Relaxed structures from a DFT study of a vacancy of O next to a vacancy of O in SnO2 (P42/mnm)

They can include metastable forms and reference structures, such as a clean host or a free molecule. Learned potentials proposed many of the starting structures, and made any amorphous part.

A periodic cell (78 O and 40 Sn atoms, charge +2), relaxed in HSE06:
118
Lattice="9.5091 -4.7546 -6.3757 -4.7546 -9.5091 6.3757 -9.5091 4.7546 -6.3757" pbc="T T T"
O 0.954 -0.865 -11.216
O -1.446 -1.482 -9.587
Sn 0.002 -0.004 -9.575
O -3.275 1.431 -9.583
O 1.445 -3.273 -9.541
O 3.85 -3.806 -7.969
Sn -2.38 -2.36 -7.961
Sn 2.451 -2.302 -7.995
O -3.83 -0.916 -7.975
O 0.945 -0.904 -7.986
O -5.68 0.915 -7.975
O -3.842 -5.684 -7.923
O 0.857 -5.706 -7.913
O -0.955 -3.891 -7.912
O 3.271 -6.182 -6.376
Sn 4.754 -4.755 -6.376
Sn -4.8 -4.702 -6.376
Sn 0.185 -4.57 -6.376
O -3.315 -3.277 -6.376
O 6.237 -3.327 -6.376
O 1.553 -3.19 -6.376
O -1.418 -1.473 -6.376
O -6.208 -1.45 -6.376
Sn -4.755 0 -6.376
O -3.302 1.449 -6.376
O -8.093 1.472 -6.376
O -5.612 -8.558 -4.839
O -0.914 -8.58 -4.829
O 3.837 -8.601 -4.777
Sn 7.057 -7.208 -4.757
Sn -7.143 -7.117 -4.791
Sn -2.378 -7.132 -4.797
Sn 2.387 -7.147 -4.791
O -3.842 -5.685 -4.829
O 0.857 -5.706 -4.839
O 5.658 -5.704 -4.783
O -0.955 -3.891 -4.84
O -5.696 -3.826 -4.767
O 3.85 -3.806 -4.783
Sn -7.135 -2.351 -4.775
Sn -2.38 -2.36 -4.791
Sn 2.451 -2.302 -4.757
O -8.596 -0.906 -4.772
O -3.83 -0.916 -4.777
O 0.945 -0.904 -4.766
O -5.681 0.915 -4.778
Sn -7.13 2.36 -4.791
O -1.45 -10.931 -3.234
Sn 0.014 -9.486 -3.196
Sn 4.739 -9.533 -3.181
O -3.294 -8.053 -3.23
O 1.444 -8.025 -3.198
O -6.2 -6.239 -3.198
O -1.462 -6.211 -3.23
O 3.275 -6.187 -3.207
Sn -4.77 -4.778 -3.196
Sn -0.003 -4.751 -3.199
Sn 4.754 -4.755 -3.194
Sn -9.495 -4.731 -3.181
O -8.065 -3.271 -3.179
O -3.306 -3.333 -3.233
O 1.445 -3.273 -3.211
O -1.446 -1.482 -3.165
O -6.235 -1.432 -3.17
Sn -9.512 0.003 -3.178
Sn -4.755 0 -3.183
Sn 0.002 -0.004 -3.178
O -3.276 1.432 -3.17
O 6.203 -8.088 -3.143
O -10.971 -1.456 -3.146
Sn 2.366 -11.872 -1.586
O 0.916 -10.418 -1.6
O -5.669 -8.604 -1.605
O -0.921 -8.571 -1.61
O 3.813 -8.581 -1.61
Sn -7.129 -7.158 -1.602
Sn -2.378 -7.132 -1.602
Sn 2.374 -7.106 -1.602
O -8.568 -5.684 -1.61
O -3.835 -5.693 -1.61
O 0.913 -5.66 -1.605
O -0.946 -3.851 -1.61
O -5.672 -3.846 -1.6
Sn -2.453 -2.453 -1.62
Sn -11.887 -2.378 -1.579
Sn -7.122 -2.392 -1.586
Sn 2.379 -2.395 -1.585
O -3.851 -0.949 -1.594
O -10.422 -3.825 -1.547
O 0.954 -0.864 -1.536
O -1.421 -10.909 -0.001
O 3.28 -10.942 -0.001
Sn -4.734 -9.505 0
Sn 0.02 -9.466 -0.001
O -3.295 -8.049 0
O 1.459 -8.024 -0.001
O -10.95 -6.232 -0.001
O -6.215 -6.24 0
O -1.46 -6.215 -0.001
Sn -9.465 -4.807 -0.001
Sn -4.776 -4.798 0
Sn -0.022 -4.759 0
O -3.334 -3.355 0
O -8.036 -3.322 0
O -1.554 -1.565 0
Sn -0.186 -0.185 0
O 0.916 -10.418 1.599
O -5.669 -8.604 1.604
O -0.921 -8.571 1.609
Sn -7.129 -7.158 1.601
Sn -2.378 -7.132 1.601
O -8.568 -5.683 1.609
O -3.835 -5.693 1.609
O -0.946 -3.851 1.609
O -1.45 -10.931 3.232
O -3.293 -8.054 3.229
O -6.2 -6.239 3.197
O -5.613 -8.558 4.838

A periodic cell (78 O and 40 Sn atoms, charge +2), relaxed in DD-r2SCAN (24.3% exact exchange):
118
Lattice="9.4416 -4.7208 -6.343 -4.7208 -9.4416 6.343 -9.4416 4.7208 -6.343" pbc="T T T"
O 0.95 -0.86 -11.158
O 1.432 -3.252 -9.491
O -1.432 -1.469 -9.538
Sn 0.003 -0.003 -9.525
O -3.252 1.418 -9.534
Sn 2.434 -2.287 -7.953
O 0.853 -5.668 -7.872
O -3.813 -5.644 -7.884
O -0.95 -3.861 -7.871
O 3.822 -3.777 -7.928
Sn -2.362 -2.344 -7.92
O -3.8 -0.911 -7.934
O 0.941 -0.898 -7.945
O -5.641 0.911 -7.934
O 3.249 -6.136 -6.343
Sn -4.765 -4.668 -6.343
Sn 4.721 -4.721 -6.343
Sn 0.179 -4.542 -6.343
O -3.293 -3.255 -6.343
O 6.193 -3.306 -6.343
O 1.539 -3.17 -6.343
O -1.405 -1.461 -6.343
O -6.162 -1.437 -6.343
Sn -4.721 0 -6.343
O -3.279 1.437 -6.343
O -8.037 1.461 -6.343
O -5.573 -8.494 -4.815
O -0.908 -8.519 -4.802
O 3.809 -8.537 -4.752
Sn -7.09 -7.067 -4.766
Sn -2.36 -7.081 -4.778
Sn 2.37 -7.096 -4.766
O 0.853 -5.668 -4.814
O 5.62 -5.665 -4.758
O -3.813 -5.645 -4.802
O -0.95 -3.861 -4.815
O 3.822 -3.777 -4.758
Sn -7.084 -2.335 -4.75
Sn -2.362 -2.344 -4.766
O -3.8 -0.911 -4.752
O -5.641 0.911 -4.752
Sn -7.079 2.344 -4.766
Sn 7.008 -7.155 -4.733
O -5.657 -3.796 -4.741
Sn 2.434 -2.287 -4.733
O -8.533 -0.901 -4.747
O 0.941 -0.898 -4.742
O -1.438 -10.853 -3.216
Sn 4.707 -9.464 -3.164
Sn 0.014 -9.42 -3.179
O -3.27 -7.997 -3.216
O 1.433 -7.97 -3.181
O -6.153 -6.192 -3.181
O -1.45 -6.166 -3.216
O 3.253 -6.14 -3.191
Sn -9.427 -4.699 -3.164
Sn -4.735 -4.743 -3.179
Sn -0.003 -4.718 -3.182
Sn 4.721 -4.721 -3.177
O -3.283 -3.31 -3.216
O 1.432 -3.252 -3.195
O -8.009 -3.25 -3.162
O -6.189 -1.419 -3.152
Sn -9.445 0.002 -3.162
Sn -4.721 0 -3.166
Sn 0.003 -0.003 -3.162
O -3.253 1.419 -3.153
O 6.159 -8.031 -3.127
O -1.432 -1.469 -3.148
O -10.892 -1.445 -3.127
Sn 2.351 -11.788 -1.577
O 0.912 -10.346 -1.591
O -5.629 -8.541 -1.596
O -0.915 -8.509 -1.602
O 3.784 -8.517 -1.602
Sn -7.078 -7.107 -1.593
Sn -2.36 -7.081 -1.595
Sn 2.358 -7.055 -1.593
O -3.805 -5.654 -1.601
O -8.505 -5.646 -1.602
O 0.909 -5.622 -1.596
O -5.632 -3.816 -1.591
O -0.941 -3.823 -1.602
Sn -11.802 -2.36 -1.565
Sn -7.072 -2.375 -1.577
Sn -2.433 -2.434 -1.61
Sn 2.362 -2.377 -1.577
O -3.822 -0.944 -1.585
O -10.349 -3.797 -1.541
O 0.951 -0.86 -1.528
O 3.259 -10.861 0
O -1.41 -10.83 0
Sn -4.699 -9.437 0
Sn 0.02 -9.399 0
O -3.273 -7.993 0
O 1.448 -7.968 0
O -10.869 -6.187 0
O -6.168 -6.195 0
O -1.448 -6.17 0
Sn -9.397 -4.773 0
Sn -4.741 -4.764 0
Sn -0.021 -4.725 0
O -7.979 -3.302 0
O -3.311 -3.332 0
O -1.538 -1.551 0
Sn -0.178 -0.179 0
O 0.912 -10.346 1.591
O -5.629 -8.541 1.596
O -0.915 -8.509 1.601
Sn -7.078 -7.107 1.593
Sn -2.36 -7.081 1.595
O -3.805 -5.654 1.602
O -8.505 -5.646 1.602
O -0.941 -3.823 1.601
O -1.438 -10.852 3.216
O -3.27 -7.997 3.216
O -6.153 -6.192 3.181
O -5.573 -8.495 4.814

A periodic cell (78 O and 40 Sn atoms, charge +2), relaxed in r2SCAN:
118
Lattice="9.5192 -4.7596 -6.4013 -4.7596 -9.5192 6.4013 -9.5192 4.7596 -6.4013" pbc="T T T"
O 0.962 -0.864 -11.259
O 1.444 -3.278 -9.579
O -1.444 -1.482 -9.625
Sn 0.004 -0.003 -9.612
O -3.277 1.43 -9.621
O -3.845 -5.689 -7.954
O 3.854 -3.809 -8.001
Sn -2.382 -2.362 -7.993
Sn 2.452 -2.308 -8.025
O -3.832 -0.917 -8.007
O 0.947 -0.907 -8.017
O -5.686 0.917 -8.007
O 0.856 -5.719 -7.946
O -0.961 -3.896 -7.945
O 3.274 -6.186 -6.401
Sn 4.76 -4.76 -6.401
Sn -4.807 -4.704 -6.402
Sn 0.175 -4.584 -6.401
O -3.32 -3.279 -6.401
O 6.246 -3.333 -6.401
O 1.55 -3.199 -6.401
O -6.213 -1.451 -6.402
O -1.417 -1.474 -6.401
Sn -4.759 0 -6.401
O -8.102 1.474 -6.401
O -3.306 1.451 -6.401
O -5.615 -8.56 -4.857
O 0.857 -5.718 -4.857
O -0.962 -3.896 -4.858
O -0.914 -8.59 -4.849
O 3.842 -8.607 -4.796
Sn 2.39 -7.154 -4.81
Sn 7.068 -7.212 -4.777
Sn -7.149 -7.124 -4.81
Sn -2.379 -7.139 -4.815
O -3.846 -5.69 -4.849
O 5.665 -5.71 -4.802
O -5.703 -3.828 -4.783
O 3.854 -3.809 -4.802
Sn -7.143 -2.354 -4.794
Sn -2.382 -2.362 -4.81
Sn 2.452 -2.308 -4.777
O -8.603 -0.907 -4.792
O -3.832 -0.917 -4.796
O 0.947 -0.907 -4.786
O -5.687 0.917 -4.796
Sn -7.137 2.362 -4.81
O -1.451 -10.943 -3.245
Sn 0.013 -9.497 -3.207
Sn 4.747 -9.541 -3.194
O -3.297 -8.062 -3.239
O 6.211 -8.096 -3.156
O 1.444 -8.035 -3.21
O -6.204 -6.244 -3.21
O -1.463 -6.217 -3.239
O 3.278 -6.19 -3.22
Sn -4.772 -4.782 -3.207
Sn -0.004 -4.757 -3.21
Sn 4.76 -4.76 -3.207
Sn -9.506 -4.738 -3.194
O -8.075 -3.276 -3.191
O -3.308 -3.336 -3.245
O 1.444 -3.278 -3.224
O -10.982 -1.457 -3.163
O -1.443 -1.482 -3.178
O -6.242 -1.43 -3.181
Sn -9.523 0.002 -3.191
Sn -4.76 0 -3.195
Sn 0.004 -0.003 -3.191
O -3.278 1.431 -3.181
Sn 2.37 -11.884 -1.592
O 0.918 -10.431 -1.606
O -5.675 -8.612 -1.61
O -0.922 -8.58 -1.615
O 3.817 -8.587 -1.618
Sn -7.135 -7.166 -1.608
Sn -2.38 -7.139 -1.607
Sn 2.376 -7.113 -1.608
O -8.576 -5.691 -1.618
O -3.837 -5.699 -1.615
O 0.916 -5.667 -1.61
O -0.946 -3.853 -1.615
O -10.433 -3.83 -1.552
O -5.677 -3.847 -1.606
Sn -2.451 -2.452 -1.624
Sn -11.899 -2.38 -1.586
Sn -7.13 -2.395 -1.592
Sn 2.382 -2.398 -1.592
O -3.854 -0.951 -1.599
O 0.962 -0.864 -1.544
O -1.423 -10.922 0
O 3.284 -10.949 0
Sn -4.738 -9.516 0
Sn 0.02 -9.478 0
O -3.299 -8.058 0
O 1.462 -8.035 0
O -10.958 -6.24 0
O -6.221 -6.244 0
O -1.46 -6.221 0
Sn -9.472 -4.816 0
Sn -4.779 -4.801 0
Sn -0.021 -4.763 0
O -3.336 -3.357 0
O -8.043 -3.33 0
O -1.549 -1.56 0
Sn -0.175 -0.175 0
O 0.918 -10.431 1.606
O -5.675 -8.612 1.61
O -0.922 -8.58 1.614
Sn -7.135 -7.166 1.608
Sn -2.38 -7.139 1.607
O -8.576 -5.692 1.618
O -3.837 -5.698 1.615
O -0.946 -3.853 1.615
O -1.451 -10.942 3.245
O -3.296 -8.062 3.239
O -6.203 -6.244 3.21
O -5.616 -8.56 4.857

The perfect supercell (192 O and 96 Sn atoms), relaxed in r2SCAN:
288
Lattice="9.5192 9.5192 9.602 9.5192 -9.5192 -9.602 -9.5192 9.5192 -9.602" pbc="T T T"
O 0.923 -0.924 -17.604
O -0.925 0.924 -17.604
Sn -0.001 0 -16.003
O 1.455 1.456 -16.003
O 3.835 -3.836 -14.403
Sn 2.379 -2.38 -14.403
O 0.923 -0.924 -14.403
O -0.925 0.924 -14.403
O 3.835 0.924 -14.403
Sn -2.381 2.38 -14.403
Sn 2.379 2.38 -14.403
O -3.837 3.836 -14.403
O 0.923 3.836 -14.403
Sn 4.759 -4.759 -12.803
O 6.215 -3.303 -12.803
O 3.303 -1.456 -12.803
Sn -0.001 0 -12.803
Sn 4.759 0 -12.803
O 1.455 1.456 -12.803
O 6.215 1.456 -12.803
O -1.457 3.304 -12.803
O 3.303 3.304 -12.803
Sn -4.76 4.76 -12.803
Sn -0.001 4.76 -12.803
Sn 4.759 4.76 -12.803
O -3.304 6.216 -12.803
O 1.455 6.216 -12.803
O 6.215 6.216 -12.803
Sn 7.139 -7.139 -11.202
O 5.683 -5.683 -11.202
O 3.835 -3.836 -11.202
Sn 2.379 -2.38 -11.202
Sn 7.139 -2.38 -11.202
O 0.923 -0.924 -11.202
O 5.683 -0.924 -11.202
O -0.925 0.924 -11.202
O 3.835 0.924 -11.202
Sn -2.381 2.38 -11.202
Sn 2.379 2.38 -11.202
Sn 7.139 2.38 -11.202
O -3.837 3.836 -11.202
O 0.923 3.836 -11.202
O 5.683 3.836 -11.202
O -5.684 5.683 -11.202
O -0.925 5.683 -11.202
O 3.835 5.683 -11.202
Sn -7.14 7.139 -11.202
Sn -2.381 7.14 -11.202
Sn 2.379 7.14 -11.202
Sn 7.139 7.14 -11.202
O 8.062 -6.216 -9.602
Sn 4.759 -4.759 -9.602
O 6.215 -3.303 -9.602
O 3.303 -1.456 -9.602
O 8.062 -1.456 -9.602
Sn -0.001 0 -9.602
Sn 4.759 0 -9.602
O 1.455 1.456 -9.602
O 6.215 1.456 -9.602
O -1.457 3.304 -9.602
O 3.303 3.304 -9.602
O 8.062 3.304 -9.602
Sn -4.76 4.76 -9.602
Sn -0.001 4.76 -9.602
Sn 4.759 4.76 -9.602
O -3.304 6.216 -9.602
O 1.455 6.216 -9.602
O 6.215 6.216 -9.602
O -6.216 8.063 -9.602
O -1.457 8.063 -9.602
O 3.303 8.063 -9.602
O 8.062 8.063 -9.602
Sn 7.139 -7.139 -8.002
O 5.683 -5.683 -8.002
O 10.442 -5.683 -8.002
O 3.835 -3.836 -8.002
O 8.595 -3.836 -8.002
Sn 2.379 -2.38 -8.002
Sn 7.139 -2.38 -8.002
O 0.923 -0.924 -8.002
O 5.683 -0.924 -8.002
O 10.442 -0.924 -8.002
O -0.925 0.924 -8.002
O 3.835 0.924 -8.002
O 8.595 0.924 -8.002
Sn -2.381 2.38 -8.002
Sn 2.379 2.38 -8.002
Sn 7.139 2.38 -8.002
O -3.837 3.836 -8.002
O 0.923 3.836 -8.002
O 5.683 3.836 -8.002
O 10.442 3.836 -8.002
O -5.684 5.683 -8.002
O -0.925 5.683 -8.002
O 3.835 5.683 -8.002
O 8.595 5.683 -8.002
Sn -7.14 7.139 -8.002
Sn -2.381 7.14 -8.002
Sn 2.379 7.14 -8.002
Sn 7.139 7.14 -8.002
O -3.836 8.596 -8.002
O 0.923 8.596 -8.002
O 5.683 8.596 -8.002
O -5.684 10.443 -8.002
O -0.925 10.443 -8.002
O 3.835 10.443 -8.002
O 8.062 -6.216 -6.401
Sn 4.759 -4.759 -6.401
Sn 9.518 -4.759 -6.401
O 6.215 -3.303 -6.401
O 10.974 -3.303 -6.401
O 3.303 -1.456 -6.401
O 8.062 -1.456 -6.401
Sn -0.001 0 -6.401
Sn 4.759 0 -6.401
Sn 9.518 0 -6.401
O 1.455 1.456 -6.401
O 6.215 1.456 -6.401
O 10.974 1.456 -6.401
O -1.457 3.304 -6.401
O 3.303 3.304 -6.401
O 8.062 3.304 -6.401
Sn -4.76 4.76 -6.401
Sn -0.001 4.76 -6.401
Sn 4.759 4.76 -6.401
Sn 9.518 4.76 -6.401
O -3.304 6.216 -6.401
O 1.455 6.216 -6.401
O 6.215 6.216 -6.401
O 10.974 6.216 -6.401
O -6.216 8.063 -6.401
O -1.457 8.063 -6.401
O 3.303 8.063 -6.401
O 8.062 8.063 -6.401
Sn -4.76 9.519 -6.401
Sn -0.001 9.519 -6.401
Sn 4.759 9.519 -6.401
O -3.304 10.975 -6.401
O 1.455 10.975 -6.401
O 6.215 10.975 -6.401
O 3.835 -3.836 -4.801
O 8.595 -3.836 -4.801
O 13.354 -3.836 -4.801
Sn 2.379 -2.38 -4.801
Sn 7.139 -2.38 -4.801
Sn 11.898 -2.38 -4.801
O 0.923 -0.924 -4.801
O 5.683 -0.924 -4.801
O 10.442 -0.924 -4.801
O -0.925 0.924 -4.801
O 3.835 0.924 -4.801
O 8.595 0.924 -4.801
O 13.354 0.924 -4.801
Sn -2.381 2.38 -4.801
Sn 2.379 2.38 -4.801
Sn 7.139 2.38 -4.801
Sn 11.898 2.38 -4.801
O -3.837 3.836 -4.801
O 0.923 3.836 -4.801
O 5.683 3.836 -4.801
O 10.442 3.836 -4.801
O -0.925 5.683 -4.801
O 3.835 5.683 -4.801
O 8.595 5.683 -4.801
Sn -2.381 7.14 -4.801
Sn 2.379 7.14 -4.801
Sn 7.139 7.14 -4.801
O -3.837 8.596 -4.801
O 0.923 8.596 -4.801
O 5.683 8.596 -4.801
O -0.925 10.443 -4.801
O 3.835 10.443 -4.801
Sn -2.381 11.899 -4.801
Sn 2.379 11.899 -4.801
O -3.837 13.355 -4.801
O 0.923 13.355 -4.801
O 3.303 -1.456 -3.201
O 8.062 -1.456 -3.201
O 12.822 -1.456 -3.201
Sn -0.001 0 -3.201
Sn 4.759 0 -3.201
Sn 9.518 0 -3.201
Sn 14.278 0 -3.201
O 1.455 1.456 -3.201
O 6.215 1.456 -3.201
O 10.974 1.456 -3.201
O 15.734 1.456 -3.201
O -1.457 3.304 -3.201
O 3.303 3.304 -3.201
O 8.062 3.304 -3.201
O 12.822 3.304 -3.201
Sn -0.001 4.76 -3.201
Sn 4.759 4.76 -3.201
Sn 9.518 4.76 -3.201
O 1.455 6.216 -3.201
O 6.215 6.216 -3.201
O 10.974 6.216 -3.201
O -1.457 8.063 -3.201
O 3.303 8.063 -3.201
O 8.062 8.063 -3.201
Sn -0.001 9.519 -3.201
Sn 4.759 9.519 -3.201
O 1.455 10.975 -3.201
O 6.215 10.975 -3.201
O -1.457 12.823 -3.201
O 3.303 12.823 -3.201
Sn -0.001 14.279 -3.201
O 1.455 15.735 -3.201
O 0.923 -0.924 -1.6
O 5.683 -0.924 -1.6
O 10.442 -0.923 -1.6
O 15.202 -0.923 -1.6
O -0.925 0.924 -1.6
O 3.835 0.924 -1.6
O 8.595 0.924 -1.6
O 13.354 0.924 -1.6
Sn 2.379 2.38 -1.6
Sn 7.139 2.38 -1.6
Sn 11.898 2.38 -1.6
O 0.923 3.836 -1.6
O 5.683 3.836 -1.6
O 10.442 3.836 -1.6
O -0.925 5.683 -1.6
O 3.835 5.683 -1.6
O 8.595 5.683 -1.6
Sn 2.379 7.14 -1.6
Sn 7.139 7.14 -1.6
O 0.923 8.596 -1.6
O 5.683 8.596 -1.6
O -0.925 10.443 -1.6
O 3.835 10.443 -1.6
Sn 2.379 11.899 -1.6
O 0.923 13.355 -1.6
O -0.925 15.203 -1.6
Sn -0.001 0 0
Sn 4.759 0 0
Sn 9.518 0 0
Sn 14.278 0 0
O 1.455 1.456 0
O 6.215 1.456 0
O 10.974 1.456 0
O 15.734 1.456 0
O 3.303 3.304 0
O 8.062 3.304 0
O 12.822 3.304 0
Sn -0.001 4.76 0
Sn 4.759 4.76 0
Sn 9.518 4.76 0
O 1.455 6.216 0
O 6.215 6.216 0
O 10.974 6.216 0
O 3.303 8.063 0
O 8.062 8.063 0
Sn -0.001 9.519 0
Sn 4.759 9.519 0
O 1.455 10.975 0
O 6.215 10.975 0
O 3.303 12.823 0
Sn -0.001 14.279 0
O 1.455 15.735 0
Sn 2.379 2.38 1.6
Sn 7.139 2.38 1.6
Sn 11.898 2.38 1.6
O 5.683 3.836 1.6
O 10.442 3.836 1.6
O 3.835 5.683 1.6
O 8.595 5.683 1.6
Sn 2.379 7.14 1.6
Sn 7.139 7.14 1.6
O 5.683 8.596 1.6
O 3.835 10.443 1.6
Sn 2.379 11.899 1.6
O 3.303 3.304 3.201
O 8.062 3.304 3.201
O 12.822 3.304 3.201
Sn 4.759 4.76 3.201
Sn 9.518 4.76 3.201
O 6.215 6.216 3.201
O 10.974 6.216 3.201
O 3.303 8.063 3.201
O 8.062 8.063 3.201
Sn 4.759 9.519 3.201
O 6.215 10.975 3.201
O 3.303 12.823 3.201
O 8.595 5.683 4.801
Sn 7.139 7.139 4.801
O 5.683 8.596 4.801
O 8.062 8.063 6.401
